Relaxed structures from a DFT study of an ordered monolayer of the thiol C8H18S (R-SH → RS* + H*, R = octyl, H* on a surface anion) on bare anatase TiO2(101)

They can include metastable forms, forms that only their symmetry keeps from distorting, and reference structures, such as a clean host or a free molecule. Many lattices were held, and may come from another functional. Learned potentials proposed many of the starting structures, and made any amorphous part.

A slab (16 C, 36 H, 32 O, 2 S and 16 Ti atoms), relaxed in rev-vdW-DF2 with the first 12 atoms held:
102
Lattice="1.8875 5.1237 0 -7.5501 0 0 0 0 42" pbc="T T F"
O -3.777 1.525 1
O -0.002 1.525 1
O -5.664 3.627 1.66
O -1.889 3.627 1.66
Ti -3.776 3.12 1.878
Ti -0.001 3.12 1.878
Ti -3.777 0.345 2.408
Ti -0.002 0.345 2.408
O -3.777 5.083 2.402
O -0.002 5.083 2.402
O -3.776 2.171 3.378
O -0.001 2.171 3.378
O -5.667 5.034 4.48
O -1.888 5.035 4.474
Ti -0.004 1.648 5.318
Ti -3.777 1.654 5.333
O -5.668 2.069 5.395
O -1.889 2.067 5.394
O -3.779 3.564 5.979
O -0.004 3.567 5.98
Ti -5.668 3.926 6.076
Ti -1.889 3.942 6.055
O -3.783 0.629 6.886
O 0.003 0.63 6.887
O -5.667 3.548 8.047
O -1.902 3.547 8.024
Ti -3.78 0.218 8.846
Ti -0.007 0.221 8.801
O -5.67 0.62 8.938
O -1.891 0.611 8.921
O -3.785 2.095 9.539
O -0.005 2.108 9.52
Ti -1.893 2.491 9.61
Ti -5.673 2.461 9.681
O -5.641 4.317 10.424
O -1.897 4.29 10.413
O -1.89 2.08 11.545
O -5.707 2.127 11.627
Ti -5.689 3.956 12.305
Ti -1.866 3.896 12.409
O -3.77 4.34 12.497
O 0.005 4.288 12.464
O -3.759 0.66 13.134
O -0.016 0.664 13.153
Ti -1.877 1.137 13.151
Ti -5.64 0.998 13.269
O -1.877 2.812 13.922
O -5.587 2.871 14.002
H -5.182 3.355 14.765
S -5.693 0.108 15.574
H -1.382 4.738 15.563
S -1.999 0.117 15.678
H 0.34 1.941 16.013
H -3.37 2.058 16.015
H -1.7 2.319 16.523
C -6.347 1.516 16.553
C -2.541 1.611 16.584
H -5.571 2.3 16.566
H 0.003 0.439 18.005
H -3.763 0.593 18.039
C -6.723 1.176 17.994
C -2.932 1.323 18.026
H -0.431 2.925 18.233
H -4.208 3.063 18.238
H -5.869 0.693 18.502
H -2.09 0.844 18.556
C 0.429 2.453 18.745
H -6.299 3.189 18.656
H -2.53 3.348 18.68
C -3.346 2.603 18.756
C 0.095 2.267 20.226
C -3.683 2.366 20.227
H -0.723 1.529 20.338
H -4.491 1.614 20.302
H -1.192 4 20.364
H -4.987 4.074 20.479
H -2.81 1.915 20.734
H 0.498 4.33 20.732
H -6.586 1.835 20.755
C -0.308 3.587 20.888
H -3.299 4.397 20.865
C -4.097 3.637 20.968
H -3.819 0.069 22.44
C -0.61 3.49 22.383
C -4.39 3.408 22.452
H -5.182 2.64 22.553
H -1.407 2.74 22.552
H 1.846 5.104 22.699
H -2.141 0.459 22.794
H -3.497 2.977 22.942
H 0.278 3.108 22.92
C -1.041 4.83 22.983
H -5.91 0.315 23.103
C -4.816 4.674 23.196
C -1.34 4.768 24.48
H -2.076 3.979 24.702
C -5.116 4.425 24.673
H -5.898 3.657 24.795
H -3.637 0.599 24.85
H -0.433 4.545 25.061
H -7.349 0.217 25.179
H -4.221 4.067 25.207

A slab (16 C, 36 H, 32 O, 2 S and 16 Ti atoms), relaxed in rev-vdW-DF2 with the first 12 atoms held:
102
Lattice="1.8875 5.1237 0 -7.5501 0 0 0 0 42" pbc="T T F"
O -3.777 1.525 1
O -0.002 1.525 1
O -5.664 3.627 1.66
O -1.889 3.627 1.66
Ti -3.776 3.12 1.878
Ti -0.001 3.12 1.878
Ti -3.777 0.345 2.408
Ti -0.002 0.345 2.408
O -3.777 5.083 2.402
O -0.002 5.083 2.402
O -3.776 2.171 3.378
O -0.001 2.171 3.378
O -5.666 5.033 4.481
O -1.888 5.035 4.474
Ti -3.776 1.654 5.332
Ti -0.003 1.65 5.321
O -5.667 2.07 5.394
O -1.888 2.068 5.395
O -3.778 3.566 5.977
O -0.002 3.566 5.985
Ti -5.666 3.929 6.073
Ti -1.889 3.942 6.057
O -3.784 0.631 6.886
O 0.005 0.628 6.887
O -1.902 3.548 8.022
O -5.666 3.546 8.05
Ti -3.781 0.219 8.845
Ti -0.007 0.222 8.808
O -5.67 0.622 8.942
O -1.891 0.613 8.917
O -3.786 2.095 9.55
O -0.004 2.108 9.516
Ti -1.893 2.49 9.61
Ti -5.673 2.467 9.676
O -5.646 4.316 10.429
O -1.892 4.291 10.408
O -1.877 2.079 11.538
O -5.718 2.129 11.638
Ti -5.68 3.958 12.32
Ti -1.867 3.903 12.402
O 0.01 4.295 12.465
O -3.774 4.354 12.477
O -3.767 0.668 13.125
O -0.009 0.665 13.189
Ti -1.892 1.137 13.151
Ti -5.66 1.025 13.272
O -1.887 2.818 13.905
O -5.563 2.871 14.026
H -5.015 3.306 14.735
S -3.625 5.055 15.509
S -1.987 0.107 15.638
H -1.479 4.99 15.665
H -2.889 2.276 16.175
H -1.142 2.202 16.369
C -2.076 1.662 16.594
H -7.31 0.408 17.034
C -6.223 0.576 17.064
H 0.964 2.732 17.057
H -4.884 2.291 17.24
C -5.909 2.001 17.534
H -3.939 4.999 17.817
C -2.238 1.446 18.092
H -3.177 0.896 18.296
H -1.418 0.81 18.469
H -3.121 3.367 18.516
H -1.356 3.374 18.509
C -2.237 2.784 18.831
C -6.043 2.03 19.067
H -6.983 1.518 19.353
H -5.136 3.976 19.415
H 0.646 3.984 19.432
H -5.231 1.408 19.493
C -6.02 3.399 19.747
C -2.232 2.652 20.352
H -3.095 2.036 20.674
H -1.329 2.098 20.669
H -1.438 4.631 20.695
H -3.201 4.538 20.771
C -2.275 4.004 21.061
C -6 3.273 21.274
H 0.697 2.645 21.598
H -5.09 2.719 21.575
H -7.1 0.127 21.682
H -1.313 0.021 21.759
C 1.504 4.605 22.023
C -2.206 3.906 22.584
H -3.309 0.766 22.918
H -1.275 3.384 22.876
H -5.069 0.672 22.958
H -3.036 3.271 22.95
C -4.151 0.145 23.276
C 1.58 4.445 23.544
H -5.049 3.891 23.804
H 0.742 3.809 23.884
H -7.042 1.296 23.993
H -1.266 1.208 24.08
C -0.337 0.653 24.292
C -4.112 0.054 24.801
H -1.306 4.676 25.146
H -3.082 4.601 25.186
H -4.145 1.051 25.268
H -0.276 0.51 25.383

A slab (16 C, 36 H, 32 O, 2 S and 16 Ti atoms), relaxed in rev-vdW-DF2 with the first 12 atoms held:
102
Lattice="1.8875 5.1237 0 -7.5501 0 0 0 0 42" pbc="T T F"
O -3.777 1.525 1
O -0.002 1.525 1
O -5.664 3.627 1.66
O -1.889 3.627 1.66
Ti -3.776 3.12 1.878
Ti -0.001 3.12 1.878
Ti -3.777 0.345 2.408
Ti -0.002 0.345 2.408
O -3.777 5.083 2.402
O -0.002 5.083 2.402
O -3.776 2.171 3.378
O -0.001 2.171 3.378
O -5.667 5.033 4.481
O -1.887 5.035 4.474
Ti -3.777 1.655 5.332
Ti -0.003 1.651 5.322
O -5.667 2.07 5.393
O -1.888 2.068 5.395
O -3.778 3.566 5.974
O -0.002 3.566 5.987
Ti -5.665 3.931 6.072
Ti -1.889 3.941 6.056
O -3.786 0.631 6.886
O 0.007 0.627 6.887
O -1.906 3.547 8.02
O -5.657 3.545 8.052
Ti -3.78 0.217 8.843
Ti -0.006 0.219 8.81
O -5.668 0.616 8.947
O -1.891 0.611 8.911
O -0.002 2.108 9.501
O -3.784 2.092 9.557
Ti -1.891 2.486 9.607
Ti -5.673 2.466 9.675
O -5.661 4.316 10.434
O -1.885 4.286 10.406
O -1.846 2.07 11.533
O -5.731 2.125 11.634
Ti -5.685 3.941 12.324
Ti -1.868 3.9 12.396
O -3.779 4.347 12.464
O 0.013 4.275 12.507
O -3.762 0.664 13.091
Ti -1.884 1.13 13.144
O -0.011 0.657 13.2
Ti -5.657 1 13.266
O -1.944 2.823 13.892
O -5.535 2.849 14.031
H -4.94 3.269 14.709
S -3.622 5.064 15.511
H -3.448 0.692 15.654
H -0.726 3.449 15.684
S -2.062 0.667 15.762
H 0.897 3.767 16.36
C -0.161 4.07 16.394
H 0.51 1.492 16.595
C -6.197 0.872 16.933
H -5.031 2.691 17.254
H -6.616 0.097 17.598
H -4.169 1.212 17.641
C -5.158 1.691 17.712
C -0.722 3.974 17.815
H -1.795 4.24 17.805
H -0.683 2.909 18.116
H -1.907 0.77 18.515
H 1.116 4.572 18.765
C 0.042 4.832 18.822
C -5.512 1.812 19.197
H -6.536 2.211 19.323
H -5.532 0.793 19.632
H -4.576 3.719 19.636
H -3.493 2.332 19.787
C -4.527 2.671 19.992
C -0.408 4.713 20.277
H -1.479 4.981 20.368
H -0.327 3.661 20.614
H -1.583 1.542 20.874
H -0.38 0.26 21.015
C -1.451 0.487 21.186
C -4.793 2.626 21.498
H -5.852 2.889 21.69
H -4.674 1.584 21.852
H -4.039 4.594 21.994
H -2.829 3.311 22.106
C -3.89 3.545 22.32
C -1.751 0.362 22.678
H -2.817 0.589 22.867
H 0.283 4.434 22.997
H -1.05 2.328 23.236
H 0.19 1.076 23.301
C -0.872 1.277 23.534
C -4.143 3.441 23.825
H -5.211 3.646 24.026
H -3.971 2.397 24.148
H -5.336 0.313 24.369
H -2.201 4.176 24.499
C -3.272 4.385 24.653
C -1.109 1.12 25.035
H -2.155 1.343 25.3
H -0.897 0.089 25.364
H -0.465 1.796 25.62
H -3.481 4.292 25.73

A slab (16 C, 36 H, 48 O, 2 S and 24 Ti atoms), relaxed in rev-vdW-DF2 with the first 18 atoms held:
126
Lattice="-9.4376 5.1237 0 -1.8875 -5.1237 0 0 0 42" pbc="T T F"
O -1.889 -3.598 1
O -7.552 1.525 1
O -3.777 1.525 1
O -7.552 -1.496 1.66
O -3.777 -1.496 1.66
O -9.44 3.627 1.66
Ti -5.664 -2.004 1.878
Ti -1.889 -2.004 1.878
Ti -7.551 3.12 1.878
Ti -1.89 -4.779 2.408
O -9.439 -0.04 2.402
O -5.664 -0.04 2.402
O -1.889 -0.04 2.402
Ti -7.552 0.345 2.408
Ti -3.777 0.345 2.408
O -5.664 -2.953 3.378
O -1.889 -2.953 3.378
O -7.552 2.171 3.378
O -7.554 -0.094 4.482
O -3.778 -0.091 4.478
O -9.44 5.035 4.468
Ti -1.891 -3.462 5.337
Ti -7.554 1.643 5.32
Ti -3.777 1.649 5.334
O -3.78 -3.057 5.396
O -9.437 2.066 5.391
O -5.667 2.063 5.398
O -5.667 -1.561 5.978
O -1.891 -1.56 5.979
O -7.552 3.565 5.977
Ti -9.435 3.949 6.033
Ti -7.555 -1.2 6.078
Ti -3.782 -1.184 6.059
O -1.89 -4.502 6.882
O -7.543 0.621 6.891
O -3.782 0.622 6.894
O -3.795 -1.594 8.03
O -9.438 3.54 8.009
O -7.548 -1.593 8.052
Ti -7.554 0.2 8.809
Ti -1.889 -4.91 8.857
Ti -3.777 0.198 8.853
O -9.433 0.598 8.915
O -5.666 0.605 8.947
O -1.895 0.592 8.927
O -1.891 -3.033 9.491
O -7.554 2.093 9.527
O -5.668 -3.051 9.572
Ti -3.781 -2.65 9.618
Ti -9.433 2.499 9.559
Ti -5.672 2.445 9.688
O -3.782 -0.864 10.423
O -7.534 -0.828 10.431
O -9.428 4.268 10.416
O -9.491 2.038 11.515
O -3.721 -3.087 11.571
O -5.719 2.099 11.636
Ti -7.574 -1.194 12.321
Ti -3.737 -1.257 12.421
O -1.874 -0.839 12.442
O -9.447 -0.875 12.455
O -5.648 -0.798 12.463
Ti -9.451 3.869 12.466
Ti -9.447 1.1 13.032
Ti -3.752 -4.017 13.189
O -7.59 0.621 13.182
O -3.751 0.622 13.203
O -1.868 -4.557 13.317
Ti -5.631 0.965 13.272
O -3.768 -2.338 13.938
O -9.438 2.709 13.92
O -5.552 2.859 14
H -6.923 -1.827 14.727
H -7.429 1.927 15.468
S -1.974 -0.069 15.609
S -5.771 0.155 15.565
H -3.272 0.247 15.914
H -2.159 -3.651 16.264
C -7.007 1.315 16.28
H -4.205 -2.276 16.48
H -7.828 0.709 16.7
C -3.035 -4.063 16.795
H -7.547 3.986 16.909
H -5.451 2.648 16.97
C -3.929 -2.943 17.314
C -6.393 2.21 17.352
H -2.668 -4.691 17.624
H -4.87 -3.373 17.706
C -7.326 3.343 17.785
H -2.256 -1.787 18.052
H -4.257 -0.28 18.104
H -8.301 2.93 18.109
H -6.112 1.597 18.229
C -3.231 -2.156 18.427
H -9.649 0.905 18.448
H -7.612 -0.577 18.603
C -4.054 -0.974 18.941
C -8.613 -0.939 18.913
H -3 -2.838 19.268
H -5.047 -1.334 19.274
C -9.478 0.252 19.327
H -10.478 -0.11 19.636
H -4.276 1.71 19.715
H -2.362 0.095 19.77
H -6.55 3.537 19.793
H -9.912 2.915 20
C -3.376 -0.222 20.088
H -7.87 1.445 20.149
C -8.869 1.079 20.46
C -4.161 1.002 20.559
H -5.189 0.696 20.839
H -3.223 -0.912 20.941
C -9.737 2.266 20.878
H -1.297 -3.229 21.182
H -8.692 0.427 21.337
H -6.294 -1.436 21.361
H -4.375 -3.094 21.46
C -3.516 1.73 21.738
H -8.132 3.471 21.734
C -9.127 3.087 22.013
C -6.196 -2.164 22.184
H -9.759 3.952 22.274
H -5.327 2.68 22.501
H -3.41 1.027 22.585
H -9.003 2.476 22.922
H -5.711 -1.65 23.029

A slab (16 C, 36 H, 48 O, 2 S and 24 Ti atoms), relaxed in rev-vdW-DF2 with the first 18 atoms held:
126
Lattice="-5.6626 -5.1237 0 5.6626 -5.1237 0 0 0 42" pbc="T T F"
O -0.002 -8.722 1
O -1.889 -3.598 1
O 1.886 -3.598 1
O -1.889 -6.62 1.66
O 1.886 -6.62 1.66
O -0.002 -1.496 1.66
Ti -0.001 -7.128 1.878
Ti -1.889 -2.004 1.878
Ti 1.886 -2.004 1.878
Ti -0.002 -9.903 2.408
O -3.777 -5.164 2.402
O -0.002 -5.164 2.402
O 3.773 -5.164 2.402
Ti -1.89 -4.779 2.408
Ti 1.885 -4.779 2.408
O -0.001 -8.077 3.378
O -1.889 -2.953 3.378
O 1.886 -2.953 3.378
O -1.89 -5.21 4.47
O 1.886 -5.212 4.474
O -0.003 -0.091 4.477
Ti -0.003 -8.597 5.34
Ti -1.888 -3.46 5.34
Ti 1.884 -3.467 5.335
O -1.891 -8.179 5.395
O 1.885 -8.18 5.395
O -0.001 -3.054 5.396
O -3.778 -6.68 5.978
O -0.003 -6.681 5.973
O 3.773 -6.681 5.977
Ti -1.889 -6.295 6.032
Ti 1.882 -6.304 6.045
Ti -0.001 -1.175 6.055
O -0.002 -9.631 6.892
O -1.886 -4.5 6.887
O 1.88 -4.506 6.889
O -1.888 -6.712 8.008
O 1.887 -6.725 8.021
O -0.008 -1.6 8.038
Ti 1.881 -4.932 8.846
Ti -0.003 -10.067 8.872
Ti -1.889 -4.916 8.862
O -3.779 -4.537 8.92
O -0.002 -4.542 8.941
O 3.771 -4.538 8.921
O -0.003 -8.168 9.51
Ti -1.891 -7.764 9.548
O -1.889 -3.05 9.533
O 1.883 -3.047 9.517
Ti 1.879 -7.781 9.596
Ti 0.002 -2.645 9.624
O -1.911 -5.997 10.421
O 1.892 -6.002 10.418
O 0.007 -0.871 10.443
O -1.875 -8.225 11.501
O 1.876 -8.248 11.56
O -0.005 -3.111 11.584
Ti -1.893 -6.378 12.446
Ti 1.888 -6.387 12.41
O -0.01 -5.991 12.449
O -3.782 -5.998 12.509
O 3.781 -6.023 12.474
Ti 0.002 -1.303 12.499
Ti 3.783 -4.047 13.008
Ti -3.802 -4.048 13.148
O 1.908 -4.546 13.197
Ti -0.01 -4.075 13.156
O -0.021 -9.682 13.271
O -1.902 -4.554 13.268
O -1.873 -7.561 13.905
O 1.854 -7.477 13.926
O 0.007 -2.42 13.982
H 0.778 -6.335 15.161
H 1.931 -3.571 15.444
H 3.099 -5.894 15.5
H -2.61 -6.446 15.74
S 0.197 -5.213 15.689
S -3.9 -4.417 15.896
H -2.724 -3.751 16.001
C 1.739 -4.346 16.197
C 2.959 -5.244 16.385
H 3.844 -4.579 16.435
C -3.281 -6.023 16.504
H 1.482 -1.534 16.545
H 1.485 -3.844 17.144
H -1.199 -2.403 17.13
H -1.248 -7.544 17.388
H 2.095 -6.833 17.6
C 2.917 -6.093 17.657
H -1.833 -5.115 17.817
C -2.589 -5.921 17.859
C -1.419 -1.677 17.94
H -0.603 -0.928 17.902
C -1.886 -7.227 18.236
H 3.028 -2.903 18.383
H 2.679 -5.432 18.514
H -3.319 -5.632 18.638
H 0.165 -3.821 18.875
H 0.322 -8.727 18.973
H -0.268 -6.317 19.342
C -1.387 -2.375 19.3
H -2.189 -3.136 19.35
C -1.021 -7.115 19.49
H 0.763 -2.267 19.484
C -0.038 -3.022 19.615
C -0.311 -8.427 19.831
H -1.067 -9.229 19.951
H -1.623 -1.631 20.087
H -1.645 -6.796 20.349
H 1.695 -4.993 20.62
H -3.78 -4.844 20.592
H 1.308 -7.558 20.977
C 0.055 -3.61 21.022
C 0.544 -8.351 21.096
H -0.715 -4.393 21.143
C 1.436 -4.189 21.33
H 2.216 -3.412 21.25
C -4.426 -4.546 21.44
H -5.187 -5.343 21.538
H -0.189 -2.822 21.76
H -0.09 -8.037 21.949
H 1.485 -4.613 22.345
H -2.811 -3.693 22.631
C -3.588 -4.471 22.715
H -3.083 -5.427 22.928
H -4.215 -4.222 23.587

A slab (16 C, 36 H, 48 O, 2 S and 24 Ti atoms), relaxed in rev-vdW-DF2 with the first 18 atoms held:
126
Lattice="-5.6626 -5.1237 0 5.6626 -5.1237 0 0 0 42" pbc="T T F"
O -0.002 -8.722 1
O -1.889 -3.598 1
O 1.886 -3.598 1
O -1.889 -6.62 1.66
O 1.886 -6.62 1.66
O -0.002 -1.496 1.66
Ti -0.001 -7.128 1.878
Ti -1.889 -2.004 1.878
Ti 1.886 -2.004 1.878
Ti -0.002 -9.903 2.408
O -3.777 -5.164 2.402
O -0.002 -5.164 2.402
O 3.773 -5.164 2.402
Ti -1.89 -4.779 2.408
Ti 1.885 -4.779 2.408
O -0.001 -8.077 3.378
O -1.889 -2.953 3.378
O 1.886 -2.953 3.378
O -1.893 -5.213 4.487
O 1.885 -5.206 4.473
O 0 -0.089 4.486
Ti 0 -8.599 5.319
Ti -1.894 -3.476 5.318
Ti 1.884 -3.451 5.336
O -1.887 -8.172 5.398
O 1.884 -8.175 5.396
O -0.006 -3.049 5.397
O -3.779 -6.68 5.99
O -0.001 -6.677 5.983
O 3.77 -6.677 5.98
Ti 1.885 -6.29 6.038
Ti -1.883 -6.319 6.092
Ti -0.011 -1.195 6.087
O -0.011 -9.613 6.891
O -1.882 -4.486 6.892
O 1.885 -4.484 6.885
O 1.885 -6.68 8.016
O -1.899 -6.693 8.058
O -0.003 -1.572 8.057
Ti -0.002 -10.022 8.807
Ti -1.895 -4.902 8.805
Ti 1.882 -4.87 8.856
O -3.778 -4.492 8.916
O -0.009 -4.488 8.942
O 3.775 -4.493 8.948
O -0.005 -8.133 9.531
O -1.892 -3.009 9.548
Ti 1.885 -7.723 9.562
O 1.883 -3.016 9.561
Ti -1.879 -7.786 9.72
Ti -0.016 -2.655 9.707
O -1.875 -5.921 10.426
O 1.881 -5.935 10.413
O -0.005 -0.796 10.427
O 1.86 -8.125 11.514
O -1.909 -8.111 11.652
O 0.016 -2.986 11.658
Ti -1.907 -6.283 12.308
Ti 0.003 -1.176 12.312
Ti 1.889 -6.286 12.44
O 3.768 -5.842 12.439
O -3.78 -5.943 12.452
O 0.012 -5.843 12.463
Ti -3.775 -3.948 13.029
O -1.932 -4.44 13.139
O 0.039 -9.592 13.227
O 1.894 -4.487 13.422
Ti -0.012 -4.103 13.389
Ti 3.813 -4.105 13.406
O 1.893 -7.446 13.896
O -1.79 -7.327 14.008
O -0.101 -2.211 14.016
H -1.299 -6.887 14.756
H -0.486 -1.695 14.785
H -3.316 -5.66 15.311
H -2.204 -3.304 15.465
S -0.393 -4.916 15.609
S 4.289 -4.917 15.615
H 2.164 -6.006 15.718
C -1.971 -4.141 16.14
C -3.144 -5.114 16.262
C 2.721 -5.378 16.43
H -4.059 -4.52 16.455
H 2.134 -4.464 16.598
H 1.192 -2.455 16.853
H -1.761 -3.712 17.133
H 1.361 -7.542 17.242
H -2.11 -6.798 17.174
C -2.956 -6.119 17.401
H -1.892 -1.728 17.621
C 2.93 -6.145 17.735
C 1.458 -1.816 17.719
H 0.6 -1.132 17.864
C 1.658 -6.916 18.106
H 0.823 -6.205 18.245
H -2.66 -5.557 18.309
H 3.219 -5.454 18.545
H 0.105 -4.129 18.503
H 0.305 -9.252 18.725
H 2.49 -3.367 18.822
C 1.637 -2.677 18.97
H -3.025 -3.373 19.222
C 1.783 -7.802 19.344
C 0.391 -3.475 19.35
H -0.457 -2.779 19.501
C 0.507 -8.605 19.602
H -0.353 -7.911 19.664
H 1.922 -2.024 19.819
H 2.021 -7.184 20.231
H 4.792 -5.808 20.19
H -1.046 -5.728 20.18
H 1.397 -5.041 20.447
C 0.57 -4.325 20.608
H -4.237 -5.018 20.822
C 0.553 -9.461 20.866
C -0.7 -5.078 21.003
C 4.943 -5.16 21.073
H 4.071 -4.479 21.102
H -1.519 -4.376 21.235
H 0.891 -3.676 21.444
H 0.719 -8.809 21.747
H -0.542 -5.715 21.887
H 0.167 -1.586 22.325
C -0.693 -0.895 22.336
H -1.607 -1.502 22.434
H 5.058 -5.394 23.239

A slab (8 C, 18 H, 32 O, 1 S and 16 Ti atoms), relaxed in rev-vdW-DF2 with the first 12 atoms held:
75
Lattice="1.8875 5.1237 0 -7.5501 0 0 0 0 42" pbc="T T F"
O -3.777 1.525 1
O -0.002 1.525 1
O -5.664 3.627 1.66
O -1.889 3.627 1.66
Ti -3.776 3.12 1.878
Ti -0.001 3.12 1.878
Ti -3.777 0.345 2.408
Ti -0.002 0.345 2.408
O -3.777 5.083 2.402
O -0.002 5.083 2.402
O -3.776 2.171 3.378
O -0.001 2.171 3.378
O -5.664 5.033 4.477
O -1.888 5.034 4.47
Ti -0.001 1.649 5.335
Ti -3.777 1.662 5.338
O -5.666 2.067 5.394
O -1.889 2.066 5.394
O -3.778 3.564 5.975
O -0.002 3.567 5.975
Ti -1.887 3.949 6.032
Ti -5.667 3.942 6.056
O -3.784 0.618 6.887
O 0.001 0.616 6.893
O -5.669 3.52 8.031
O -1.893 3.529 8.012
Ti -3.783 0.201 8.861
Ti -0.006 0.183 8.857
O -5.671 0.578 8.939
O -1.893 0.586 8.916
O -3.784 2.076 9.515
O -0.006 2.074 9.522
Ti -5.673 2.467 9.619
Ti -1.889 2.482 9.557
O -5.677 4.247 10.433
O -1.887 4.245 10.425
O -1.909 2.002 11.516
O -5.668 2.003 11.576
Ti -5.668 3.839 12.448
Ti -1.908 3.848 12.461
O -0.012 4.221 12.477
O -3.782 4.263 12.457
Ti -1.893 1.063 13.03
Ti -5.663 1.064 13.177
O -3.769 0.542 13.302
O -0.028 0.57 13.26
O -1.921 2.675 13.918
O -5.621 2.742 13.955
H -4.559 4.026 15.316
S -6 0.133 15.694
H -2.034 4.036 15.78
H -3.237 1.32 15.874
C -2.539 4.73 16.468
C -3.544 0.805 16.803
H -0.914 1.891 17.014
H 0.107 4.687 17.019
H -4.115 1.544 17.397
H -2.805 4.183 17.388
C -2.315 0.346 17.595
C -1.334 1.464 17.945
H -6.308 2.447 18.171
H -7.255 0.111 18.358
H -1.872 2.286 18.453
H -0.768 4.978 18.527
C -0.194 0.978 18.841
C -6.693 2.048 19.131
H -4.091 3.056 19.334
H -5.042 0.689 19.449
H 0.383 2.906 19.646
H -0.613 0.603 19.795
C -5.522 1.537 19.973
C -4.483 2.619 20.268
H -3.628 2.221 20.837
H -5.907 1.123 20.923
H -4.924 3.444 20.852

A slab (8 C, 18 H, 32 O, 1 S and 16 Ti atoms), relaxed in rev-vdW-DF2 with the first 12 atoms held:
75
Lattice="1.8875 5.1237 0 -7.5501 0 0 0 0 42" pbc="T T F"
O -3.777 1.525 1
O -0.002 1.525 1
O -5.664 3.627 1.66
O -1.889 3.627 1.66
Ti -3.776 3.12 1.878
Ti -0.001 3.12 1.878
Ti -3.777 0.345 2.408
Ti -0.002 0.345 2.408
O -3.777 5.083 2.402
O -0.002 5.083 2.402
O -3.776 2.171 3.378
O -0.001 2.171 3.378
O -5.664 5.032 4.476
O -1.887 5.035 4.469
Ti -0.001 1.649 5.338
Ti -3.779 1.663 5.337
O -5.666 2.066 5.395
O -1.89 2.066 5.392
O -3.778 3.565 5.972
O -0.003 3.565 5.978
Ti -1.887 3.949 6.028
Ti -5.667 3.944 6.055
O -3.785 0.618 6.886
O -0.004 0.614 6.892
O -5.668 3.518 8.031
O -1.899 3.526 8.007
Ti -3.792 0.199 8.856
Ti -0.008 0.175 8.866
O -5.674 0.574 8.937
O -1.898 0.579 8.915
O -3.788 2.069 9.522
O -0.009 2.074 9.508
Ti -1.893 2.473 9.545
Ti -5.678 2.47 9.619
O -5.68 4.241 10.438
O -1.9 4.238 10.42
O -1.884 1.997 11.502
O -5.692 1.989 11.577
Ti -1.905 3.848 12.435
Ti -5.68 3.804 12.484
O -3.797 4.229 12.479
O -0.016 4.211 12.474
Ti -1.899 1.061 13.015
O -3.773 0.549 13.227
Ti -5.706 1.032 13.16
O -0.04 0.548 13.279
O -1.934 2.675 13.908
O -5.669 2.698 13.964
H -2.857 4.125 15.342
H -3.839 1.72 15.42
S -5.538 0.036 15.733
C -4.211 1.171 16.296
H -0.725 4.836 16.399
H -1.591 1.981 16.487
H -4.728 1.898 16.941
C -3.065 0.497 17.038
C -2.002 1.537 17.414
H 0.591 2.457 17.627
H -0.377 0.137 17.726
H -1.554 5.107 17.942
H -2.487 2.368 17.962
C -0.857 0.981 18.258
C 0.193 2.047 18.577
H -4.79 3.067 18.831
H -5.701 0.697 18.93
H -0.298 2.899 19.087
H -1.258 0.565 19.202
C -6.202 1.542 19.443
C -5.175 2.628 19.771
H -3.493 1.279 20.115
H -5.68 3.458 20.299
H -6.606 1.125 20.386
C -4.009 2.115 20.616
H -3.263 2.905 20.802
H -4.359 1.748 21.594

A slab (8 C, 18 H, 32 O, 1 S and 16 Ti atoms), relaxed in rev-vdW-DF2 with the first 12 atoms held:
75
Lattice="1.8875 5.1237 0 -7.5501 0 0 0 0 42" pbc="T T F"
O -3.777 1.525 1
O -0.002 1.525 1
O -5.664 3.627 1.66
O -1.889 3.627 1.66
Ti -3.776 3.12 1.878
Ti -0.001 3.12 1.878
Ti -3.777 0.345 2.408
Ti -0.002 0.345 2.408
O -3.777 5.083 2.402
O -0.002 5.083 2.402
O -3.776 2.171 3.378
O -0.001 2.171 3.378
O -5.668 5.032 4.484
O -1.888 5.035 4.473
Ti -0.004 1.645 5.318
Ti -3.778 1.662 5.338
O -5.669 2.07 5.394
O -1.888 2.066 5.396
O -3.779 3.564 5.975
O -0.004 3.568 5.984
Ti -1.888 3.949 6.039
Ti -5.67 3.925 6.084
O -3.792 0.627 6.888
O 0.01 0.627 6.89
O -1.906 3.544 8.015
O -5.665 3.539 8.053
Ti -0.009 0.202 8.804
Ti -3.782 0.22 8.861
O -1.893 0.608 8.907
O -5.673 0.605 8.962
O -3.787 2.088 9.544
O -0.007 2.102 9.518
Ti -1.889 2.498 9.566
Ti -5.682 2.446 9.708
O -5.671 4.311 10.432
O -1.878 4.267 10.417
O -1.893 2.035 11.52
O -5.697 2.114 11.647
Ti -5.662 3.917 12.309
O -3.773 4.356 12.425
Ti -1.882 3.891 12.451
O -0.002 4.257 12.459
Ti -1.905 1.11 13.049
O -3.748 0.583 13.279
O -0.036 0.599 13.287
Ti -5.695 0.962 13.378
O -1.932 2.733 13.907
O -5.516 2.858 13.996
H -5.133 3.23 14.821
S -5.798 0.265 15.617
H -1.179 4.26 15.564
H -3.793 1.612 15.769
C -4.205 0.791 16.378
C -1.299 4.785 16.527
H -0.718 2.036 16.744
H -2.208 0.116 16.775
H -4.465 1.21 17.366
H -2.691 3.388 17.417
C -1.671 3.773 17.611
C -0.692 2.603 17.694
H 0.342 2.993 17.776
H 1.787 5.025 17.959
H -1.719 4.293 18.589
H -2.017 1.309 18.82
C -0.028 0.458 18.913
C -0.967 1.663 18.869
H -6.53 0.813 18.968
H -5.091 2.865 19.126
H -0.886 2.228 19.818
H 0.545 4.276 20.025
C -5.012 3.424 20.074
C 1.593 4.626 20.075
H -3.962 3.744 20.178
H -5.234 2.724 20.895
H -0.201 0.049 21.031
